Relaxed structures: Pnma CaSnO3(001) on R3m BaTiO3(11-20)

1 cell of CaSnO3(001) on 2 of BaTiO3(11-20), with [100] along [1-102]; the film is strained by +1.5% and −0.3% in the plane and −0.3% along its normal. The learned potential PET-MAD placed the film on the substrate, for up to three pairs of terminations. DFT then relaxed up to 6 Å on each side of the interface, with the rest of the substrate held and the rest of the film rigid, and the same atoms of each slab alone.

The strained slab of Pnma CaSnO3(001) alone (14 Ca, 42 O and 14 Sn atoms), relaxed in r2SCAN+rVV10:
70
Lattice="0.0153 5.6645 0 -8.0031 0 0 0 0 32" pbc="T T F"
O -5.943 1.788 6.884
O -2.115 1.789 6.887
O -0.015 5.317 7.162
Ca -0.022 2.889 7.379
Ca -4.028 2.862 7.633
Sn -6.107 0.091 7.836
Sn -1.956 0.091 7.838
O -4.017 5.27 7.956
O -6.378 3.931 8.794
O -1.66 3.931 8.795
O -6.38 0.964 9.621
O -1.674 0.962 9.622
O -4.023 2.52 9.912
Sn -6.024 2.775 10.488
Sn -2.022 2.775 10.488
Ca -0.012 5.278 10.492
Ca -4.031 0.217 10.581
O -0.021 3.001 11.041
O -2.463 4.449 11.602
O -5.575 4.451 11.6
O -5.594 1.653 12.174
O -2.457 1.654 12.177
O -0.029 0.167 12.7
Ca -4.022 3.087 13.176
Ca -0.027 2.491 13.335
Sn -6.016 5.621 13.255
Sn -2.014 5.62 13.255
O -4.015 5.41 13.809
O -6.452 3.923 14.334
O -1.587 3.923 14.337
O -6.46 1.093 14.921
O -1.598 1.091 14.921
O -4.023 2.581 15.445
Ca -0.019 5.322 15.922
Sn -6.023 2.789 16.001
Sn -2.023 2.788 16.002
Ca -4.029 0.254 16.079
O -0.021 2.996 16.555
O -5.591 4.488 17.08
O -2.448 4.488 17.08
O -5.594 1.653 17.665
O -2.457 1.654 17.668
O -0.029 0.167 18.191
Ca -4.022 3.087 18.667
Sn -6.016 5.621 18.747
Sn -2.014 5.62 18.746
Ca -0.027 2.491 18.826
O -4.015 5.41 19.3
O -6.452 3.923 19.825
O -1.587 3.923 19.828
O -6.472 1.129 20.399
O -1.582 1.129 20.399
O -4.023 2.581 20.961
Ca -0.014 5.359 21.419
Ca -4.033 0.291 21.504
Sn -6.023 2.804 21.516
Sn -2.024 2.803 21.519
O -0.021 3.059 22.091
O -5.673 4.62 22.381
O -2.367 4.621 22.381
O -5.672 1.651 23.213
O -2.381 1.651 23.213
O -0.027 0.316 24.073
Sn -5.94 5.486 24.174
Sn -2.09 5.485 24.174
Ca -0.019 2.713 24.367
Ca -4.022 2.681 24.631
O -4.03 0.277 24.861
O -6.104 3.779 25.122
O -1.933 3.778 25.122
